Relaxed structures from a DFT study of interstitial C at the 90° Shockley partial in Si (Fd-3m)

They can include metastable forms and reference structures, such as a clean host or a free molecule. Learned potentials proposed many of the starting structures, and made any amorphous part.

The defect in the dipole's cell (CSi576), relaxed in r2SCAN:
577
Lattice="18.8433 -18.9121 -0.0004 21.0148 18.9121 -0.0003 0 0 15.3992" pbc="T T T"
Si 16.449 -12.992 0.035
Si 23.083 -12.993 0.044
Si 18.665 -12.205 0.034
Si 25.255 -12.16 0.041
Si 11.927 -9.846 0.028
Si 18.633 -9.845 -0.001
Si 7.475 -6.654 0.045
Si 9.705 -5.785 0.043
Si 30.709 5.806 0.049
Si 32.943 6.668 0.041
Si 26.254 9.061 0.008
Si 28.494 9.859 0.028
Si 21.752 12.21 0.024
Si 17.327 13.012 0.013
Si 23.968 12.995 0.039
Si 17.219 15.366 0.046
Si 21.009 -16.152 0.085
Si 16.545 -15.353 0.067
Si 9.696 -3.369 0.064
Si 31.749 -2.847 0.076
Si 5.066 -2.749 0.096
Si 37.873 -0.394 0.11
Si 35.572 0.387 0.115
Si 35.342 2.758 0.071
Si 8.649 2.897 0.129
Si 30.709 3.394 0.069
Si 4.341 3.568 0.094
Si 23.869 15.356 0.073
Si 19.399 16.167 0.059
Si 4.743 -0.393 0.242
Si 2.488 0.404 0.158
Si 9.095 0.619 0.529
Si 31.269 -0.588 0.574
Si 11.362 0.631 1.427
Si 29.041 -0.616 1.575
Si 15.744 -0.394 1.712
Si 26.418 -3.594 1.846
Si 13.146 -3.47 1.829
Si 28.63 -2.907 1.834
Si 15.446 -2.739 1.832
Si 22.4 -0.385 1.817
Si 18.006 0.396 1.791
Si 24.654 0.408 1.802
Si 18.286 2.745 1.832
Si 11.777 2.912 1.789
Si 13.992 3.598 1.811
Si 15.294 -9.834 1.925
Si 21.944 -9.845 1.923
Si 28.519 -9.798 1.876
Si 17.525 -9.052 1.919
Si 24.14 -9.04 1.918
Si 30.735 -6.787 1.873
Si 17.556 -6.689 1.883
Si 24.158 -6.698 1.886
Si 32.914 -5.976 1.93
Si 19.789 -5.899 1.882
Si 26.362 -5.93 1.868
Si 13.083 -5.85 1.881
Si 19.895 -3.54 1.851
Si 22.129 -2.736 1.854
Si 24.968 2.754 1.864
Si 20.523 3.55 1.857
Si 27.267 3.497 1.882
Si 14.054 5.936 1.85
Si 20.632 5.909 1.88
Si 27.335 5.874 1.91
Si 16.257 6.712 1.861
Si 22.866 6.699 1.898
Si 9.687 6.799 1.867
Si 16.276 9.059 1.884
Si 22.899 9.062 1.921
Si 11.903 9.809 1.873
Si 25.131 9.845 1.938
Si 18.475 9.857 1.905
Si 18.435 12.211 1.931
Si 20.634 13.004 1.947
Si 17.696 -16.14 1.992
Si 19.893 -15.349 2.001
Si 13.093 -13.008 1.967
Si 19.786 -12.993 1.963
Si 15.32 -12.204 1.956
Si 21.983 -12.199 1.962
Si 10.813 -9.019 1.954
Si 10.825 -6.615 1.958
Si 6.317 -5.885 1.975
Si 32.856 -3.645 1.965
Si 6.245 -3.513 2.009
Si 34.985 -2.754 1.992
Si 8.465 -2.648 2.024
Si 39.006 0.409 2.016
Si 31.96 2.674 2.013
Si 5.44 2.769 2.03
Si 34.183 3.533 1.992
Si 7.568 3.661 2.04
Si 7.508 5.992 1.972
Si 29.592 6.644 1.962
Si 29.607 9.044 1.958
Si 25.106 12.217 1.962
Si 20.528 15.361 1.976
Si 22.727 16.152 1.997
Si 1.404 -0.4 2.058
Si 34.623 -0.405 2.129
Si 5.81 0.422 2.192
Si 8.088 -0.31 2.385
Si 32.353 0.338 2.358
Si 12.371 -0.302 3.425
Si 28.08 0.313 3.587
Si 14.663 0.408 3.606
Si 12.022 -2.643 3.744
Si 19.095 -0.397 3.725
Si 25.778 -0.395 3.686
Si 14.997 2.751 3.729
Si 10.773 3.759 3.739
Si 18.642 -9.836 3.848
Si 25.225 -9.825 3.847
Si 14.171 -9.041 3.846
Si 20.856 -9.045 3.844
Si 27.421 -9.049 3.804
Si 14.198 -6.661 3.81
Si 20.885 -6.686 3.81
Si 27.424 -6.729 3.794
Si 29.642 -6.052 3.791
Si 16.452 -5.897 3.803
Si 23.099 -5.884 3.807
Si 29.651 -3.747 3.769
Si 16.551 -3.535 3.763
Si 23.203 -3.527 3.779
Si 18.812 -2.747 3.772
Si 25.425 -2.737 3.766
Si 21.359 0.406 3.757
Si 28.41 2.665 3.79
Si 21.615 2.759 3.781
Si 17.219 3.542 3.754
Si 23.879 3.543 3.799
Si 17.323 5.899 3.783
Si 23.974 5.907 3.822
Si 10.779 6.064 3.78
Si 12.998 6.744 3.779
Si 19.538 6.701 3.803
Si 26.229 6.672 3.844
Si 13 9.065 3.8
Si 19.57 9.06 3.828
Si 15.199 9.833 3.819
Si 21.785 9.852 3.845
Si 15.172 12.165 3.845
Si 21.008 -16.15 3.933
Si 16.571 -15.337 3.914
Si 16.466 -12.979 3.884
Si 23.084 -12.991 3.893
Si 18.679 -12.195 3.883
Si 25.256 -12.158 3.89
Si 11.932 -9.839 3.877
Si 7.472 -6.649 3.898
Si 9.703 -5.783 3.894
Si 9.693 -3.368 3.915
Si 31.789 -2.895 3.909
Si 5.066 -2.747 3.943
Si 35.38 2.772 3.916
Si 30.738 3.405 3.902
Si 4.341 3.568 3.943
Si 30.722 5.815 3.89
Si 32.955 6.677 3.889
Si 26.256 9.055 3.863
Si 28.492 9.866 3.882
Si 21.752 12.212 3.87
Si 17.346 12.997 3.864
Si 23.968 12.999 3.887
Si 17.252 15.348 3.899
Si 23.87 15.359 3.919
Si 19.428 16.16 3.912
Si 38.003 -0.389 3.966
Si 2.481 0.404 3.997
Si 35.776 0.422 3.975
Si 8.647 2.898 3.978
Si 4.737 -0.391 4.085
Si 31.363 -0.618 4.299
Si 9.088 0.619 4.381
Si 11.355 0.63 5.279
Si 29.169 -0.607 5.432
Si 15.742 -0.393 5.554
Si 18.003 0.4 5.628
Si 11.774 2.91 5.638
Si 28.519 -9.797 5.726
Si 30.734 -6.778 5.728
Si 17.562 -6.684 5.732
Si 24.168 -6.688 5.735
Si 19.795 -5.894 5.731
Si 26.375 -5.916 5.716
Si 13.084 -5.849 5.73
Si 26.444 -3.576 5.693
Si 13.146 -3.469 5.677
Si 19.904 -3.535 5.699
Si 28.663 -2.886 5.678
Si 15.447 -2.738 5.679
Si 22.142 -2.732 5.702
Si 22.471 -0.388 5.674
Si 24.768 0.388 5.67
Si 18.285 2.749 5.679
Si 24.997 2.741 5.718
Si 27.302 3.458 5.739
Si 13.989 3.597 5.66
Si 20.522 3.553 5.701
Si 14.052 5.936 5.698
Si 20.63 5.912 5.728
Si 16.26 6.698 5.713
Si 22.864 6.701 5.744
Si 9.685 6.799 5.717
Si 16.285 9.038 5.737
Si 11.901 9.816 5.725
Si 17.707 -16.134 5.847
Si 13.111 -12.993 5.814
Si 19.793 -12.987 5.814
Si 15.334 -12.193 5.804
Si 21.989 -12.194 5.812
Si 15.301 -9.825 5.774
Si 21.95 -9.839 5.773
Si 10.815 -9.017 5.803
Si 17.532 -9.045 5.768
Si 24.146 -9.033 5.768
Si 10.826 -6.614 5.807
Si 32.924 -5.997 5.776
Si 6.314 -5.883 5.827
Si 32.874 -3.67 5.807
Si 35.005 -2.767 5.828
Si 31.999 2.694 5.829
Si 34.212 3.552 5.833
Si 27.351 5.849 5.764
Si 7.507 5.992 5.822
Si 29.601 6.643 5.806
Si 29.61 9.044 5.806
Si 22.896 9.065 5.77
Si 25.128 9.85 5.786
Si 18.48 9.851 5.758
Si 18.447 12.204 5.785
Si 25.103 12.221 5.812
Si 20.644 13.001 5.801
Si 20.544 15.357 5.832
Si 19.901 -15.343 5.853
Si 6.24 -3.511 5.861
Si 8.462 -2.647 5.875
Si 1.439 -0.397 5.924
Si 34.766 -0.404 5.91
Si 39.063 0.42 5.893
Si 5.436 2.769 5.88
Si 7.566 3.66 5.89
Si 22.739 16.153 5.852
Si 5.796 0.421 6.045
Si 32.548 0.377 5.974
Si 8.078 -0.31 6.237
Si 12.372 -0.302 7.274
Si 14.665 0.408 7.452
Si 27.427 -6.72 7.645
Si 29.644 -6.022 7.646
Si 29.644 -3.707 7.638
Si 16.551 -3.534 7.61
Si 23.21 -3.525 7.626
Si 18.812 -2.747 7.616
Si 25.437 -2.737 7.618
Si 12.022 -2.644 7.593
Si 19.087 -0.396 7.556
Si 25.9 -0.41 7.585
Si 28.318 0.265 7.552
Si 21.346 0.408 7.573
Si 14.997 2.751 7.577
Si 21.614 2.76 7.621
Si 17.219 3.543 7.606
Si 23.878 3.544 7.635
Si 10.772 3.758 7.589
Si 17.323 5.9 7.64
Si 10.778 6.062 7.629
Si 12.997 6.74 7.628
Si 13 9.06 7.647
Si 16.467 -12.977 7.735
Si 23.084 -12.99 7.744
Si 18.68 -12.194 7.734
Si 25.257 -12.156 7.741
Si 11.936 -9.835 7.725
Si 18.642 -9.835 7.698
Si 25.227 -9.821 7.697
Si 14.174 -9.038 7.696
Si 20.856 -9.044 7.693
Si 27.424 -9.042 7.653
Si 7.472 -6.652 7.747
Si 14.199 -6.659 7.659
Si 20.887 -6.685 7.659
Si 16.453 -5.896 7.651
Si 23.102 -5.883 7.656
Si 9.703 -5.784 7.744
Si 31.802 -2.883 7.723
Si 28.46 2.647 7.662
Si 30.765 3.411 7.734
Si 30.737 5.818 7.729
Si 23.974 5.909 7.664
Si 19.538 6.701 7.655
Si 26.229 6.673 7.681
Si 32.965 6.682 7.736
Si 19.57 9.059 7.684
Si 26.256 9.056 7.706
Si 15.205 9.815 7.665
Si 21.785 9.852 7.698
Si 28.493 9.862 7.731
Si 15.184 12.14 7.686
Si 21.752 12.212 7.727
Si 17.35 12.993 7.713
Si 23.967 13 7.742
Si 17.261 15.344 7.744
Si 21.008 -16.15 7.79
Si 16.572 -15.336 7.767
Si 9.692 -3.368 7.765
Si 5.065 -2.747 7.8
Si 31.6 -0.558 7.838
Si 38.013 -0.387 7.818
Si 35.791 0.425 7.828
Si 35.379 2.774 7.769
Si 8.645 2.897 7.828
Si 4.341 3.569 7.796
Si 23.869 15.36 7.777
Si 19.434 16.161 7.76
Si 2.48 0.404 7.875
Si 4.737 -0.391 7.951
Si 9.086 0.619 8.23
Si 11.357 0.63 9.127
Si 15.744 -0.394 9.401
Si 13.147 -3.47 9.527
Si 19.899 -3.539 9.545
Si 15.447 -2.739 9.528
Si 22.135 -2.736 9.546
Si 22.421 -0.387 9.492
Si 18.007 0.397 9.471
Si 24.691 0.396 9.461
Si 18.286 2.746 9.527
Si 11.775 2.911 9.488
Si 13.99 3.597 9.51
Si 20.523 3.55 9.546
Si 14.052 5.936 9.548
Si 15.299 -9.827 9.625
Si 21.941 -9.85 9.624
Si 28.517 -9.799 9.574
Si 17.53 -9.048 9.618
Si 24.135 -9.048 9.618
Si 30.731 -6.784 9.572
Si 17.559 -6.686 9.581
Si 24.149 -6.707 9.587
Si 32.93 -6.024 9.606
Si 13.083 -5.851 9.579
Si 19.792 -5.897 9.579
Si 26.351 -5.945 9.571
Si 32.886 -3.707 9.609
Si 26.391 -3.614 9.553
Si 28.596 -2.947 9.571
Si 29.082 -0.671 9.644
Si 24.983 2.744 9.555
Si 27.286 3.475 9.568
Si 20.631 5.91 9.576
Si 27.344 5.858 9.6
Si 16.258 6.707 9.57
Si 22.865 6.7 9.59
Si 9.685 6.798 9.566
Si 16.278 9.052 9.601
Si 22.898 9.063 9.619
Si 11.899 9.811 9.57
Si 25.13 9.847 9.633
Si 18.476 9.855 9.612
Si 18.438 12.209 9.643
Si 17.694 -16.141 9.704
Si 19.891 -15.35 9.707
Si 13.106 -12.994 9.666
Si 19.785 -12.995 9.666
Si 15.33 -12.195 9.656
Si 21.982 -12.202 9.664
Si 10.814 -9.021 9.653
Si 10.826 -6.617 9.656
Si 6.316 -5.885 9.677
Si 6.243 -3.512 9.713
Si 35 -2.773 9.665
Si 8.464 -2.647 9.726
Si 34.74 -0.412 9.738
Si 32.541 0.404 9.701
Si 31.985 2.708 9.673
Si 5.438 2.769 9.732
Si 34.204 3.553 9.688
Si 7.567 3.66 9.741
Si 7.507 5.991 9.672
Si 29.602 6.628 9.651
Si 29.611 9.034 9.654
Si 25.105 12.219 9.662
Si 20.636 13.005 9.656
Si 20.531 15.361 9.691
Si 22.729 16.153 9.709
Si 1.406 -0.399 9.794
Si 39.011 0.41 9.778
Si 5.805 0.422 9.901
Si 8.085 -0.31 10.09
Si 31.065 -0.716 11.054
Si 12.375 -0.302 11.122
Si 14.669 0.407 11.3
Si 12.024 -2.644 11.443
Si 19.081 -0.399 11.404
Si 25.62 -0.41 11.435
Si 27.851 0.316 11.39
Si 21.336 0.408 11.42
Si 14.998 2.75 11.426
Si 10.775 3.76 11.439
Si 18.633 -9.844 11.549
Si 25.218 -9.833 11.548
Si 20.847 -9.054 11.544
Si 27.414 -9.063 11.504
Si 14.166 -9.047 11.546
Si 14.195 -6.666 11.509
Si 20.873 -6.697 11.511
Si 27.407 -6.747 11.496
Si 29.628 -6.087 11.505
Si 16.449 -5.901 11.501
Si 23.084 -5.898 11.508
Si 29.615 -3.789 11.486
Si 16.548 -3.538 11.459
Si 23.175 -3.544 11.483
Si 31.75 -2.931 11.467
Si 18.81 -2.75 11.465
Si 25.389 -2.761 11.477
Si 28.363 2.647 11.507
Si 21.609 2.759 11.47
Si 17.221 3.54 11.454
Si 23.872 3.545 11.48
Si 17.324 5.897 11.489
Si 23.973 5.909 11.512
Si 10.78 6.065 11.479
Si 12.998 6.743 11.477
Si 19.539 6.7 11.504
Si 26.228 6.674 11.527
Si 12.999 9.063 11.496
Si 19.57 9.059 11.533
Si 15.193 9.846 11.529
Si 21.785 9.851 11.546
Si 21.005 -16.153 11.64
Si 16.548 -15.351 11.621
Si 16.452 -12.99 11.588
Si 23.08 -12.996 11.595
Si 18.668 -12.204 11.585
Si 25.252 -12.165 11.592
Si 11.926 -9.849 11.576
Si 7.474 -6.655 11.596
Si 9.704 -5.785 11.593
Si 9.695 -3.37 11.615
Si 5.065 -2.748 11.649
Si 35.348 2.76 11.628
Si 30.717 3.352 11.596
Si 4.338 3.565 11.647
Si 30.715 5.779 11.581
Si 32.944 6.663 11.586
Si 26.256 9.056 11.554
Si 28.495 9.857 11.579
Si 15.156 12.184 11.561
Si 21.751 12.212 11.577
Si 17.333 13.007 11.569
Si 23.967 12.998 11.59
Si 17.229 15.36 11.605
Si 23.868 15.358 11.627
Si 19.408 16.165 11.62
Si 37.912 -0.392 11.703
Si 2.478 0.402 11.725
Si 35.633 0.396 11.738
Si 8.649 2.898 11.678
Si 4.737 -0.392 11.8
Si 9.095 0.62 12.08
C 30.691 -0.25 12.777
Si 11.363 0.63 12.977
Si 28.936 -0.564 13.249
Si 15.745 -0.394 13.252
Si 18.007 0.396 13.324
Si 11.778 2.912 13.338
Si 28.518 -9.8 13.426
Si 30.73 -6.798 13.43
Si 17.551 -6.694 13.432
Si 24.153 -6.701 13.437
Si 13.083 -5.852 13.429
Si 19.782 -5.904 13.431
Si 26.358 -5.935 13.42
Si 26.415 -3.598 13.4
Si 13.147 -3.471 13.376
Si 19.885 -3.545 13.4
Si 28.626 -2.902 13.394
Si 15.448 -2.739 13.378
Si 22.115 -2.741 13.404
Si 22.358 -0.387 13.371
Si 24.593 0.412 13.363
Si 18.286 2.745 13.377
Si 24.955 2.753 13.414
Si 20.523 3.55 13.397
Si 27.256 3.493 13.429
Si 13.993 3.597 13.36
Si 14.054 5.936 13.398
Si 20.632 5.909 13.426
Si 16.259 6.706 13.417
Si 22.865 6.699 13.44
Si 9.686 6.797 13.417
Si 16.278 9.052 13.446
Si 11.904 9.8 13.426
Si 13.081 -13.015 13.517
Si 19.783 -12.995 13.515
Si 15.31 -12.211 13.506
Si 21.981 -12.202 13.513
Si 15.289 -9.839 13.475
Si 21.941 -9.848 13.474
Si 17.52 -9.057 13.468
Si 10.812 -9.024 13.503
Si 24.137 -9.044 13.469
Si 10.825 -6.619 13.506
Si 6.318 -5.886 13.525
Si 32.88 -5.918 13.466
Si 32.797 -3.56 13.485
Si 34.953 -2.741 13.525
Si 34.165 3.525 13.544
Si 27.333 5.869 13.457
Si 7.508 5.99 13.522
Si 29.596 6.623 13.502
Si 29.61 9.03 13.503
Si 22.898 9.063 13.468
Si 25.13 9.846 13.482
Si 18.474 9.857 13.46
Si 18.434 12.213 13.49
Si 25.106 12.217 13.51
Si 20.634 13.004 13.503
Si 20.525 15.36 13.537
Si 17.69 -16.143 13.551
Si 19.888 -15.351 13.555
Si 6.245 -3.514 13.56
Si 8.466 -2.648 13.574
Si 1.399 -0.402 13.636
Si 34.411 -0.424 13.612
Si 38.998 0.408 13.614
Si 31.928 2.683 13.567
Si 5.44 2.768 13.581
Si 7.569 3.659 13.59
Si 22.725 16.151 13.555
Si 5.811 0.422 13.746
Si 8.089 -0.31 13.936
Si 32.022 0.32 13.899
Si 12.379 -0.302 14.974
Si 27.94 0.331 15.184
Si 14.674 0.407 15.154
Si 27.418 -6.733 15.346
Si 29.637 -6.055 15.343
Si 29.634 -3.75 15.326
Si 16.545 -3.538 15.313
Si 23.184 -3.538 15.33
Si 18.804 -2.751 15.322
Si 25.403 -2.752 15.319
Si 12.025 -2.643 15.293
Si 19.064 -0.399 15.27
Si 25.679 -0.403 15.255
Si 21.309 0.412 15.299
Si 15 2.751 15.278
Si 21.601 2.762 15.327
Si 17.223 3.54 15.306
Si 23.862 3.553 15.342
Si 10.775 3.759 15.288
Si 17.325 5.897 15.337
Si 10.781 6.064 15.329
Si 13 6.738 15.329
Si 13.001 9.057 15.35
Si 25.223 -9.827 15.397
Si 20.847 -9.053 15.394
Si 27.419 -9.052 15.354
Si 14.166 -9.046 15.396
Si 14.194 -6.665 15.36
Si 20.875 -6.695 15.36
Si 16.448 -5.901 15.353
Si 23.088 -5.894 15.358
Si 28.372 2.671 15.353
Si 23.968 5.915 15.367
Si 19.54 6.699 15.354
Si 26.223 6.682 15.384
Si 19.57 9.058 15.38
Si 21.786 9.849 15.396
Si 15.189 9.857 15.362
Si 15.147 12.2 15.382
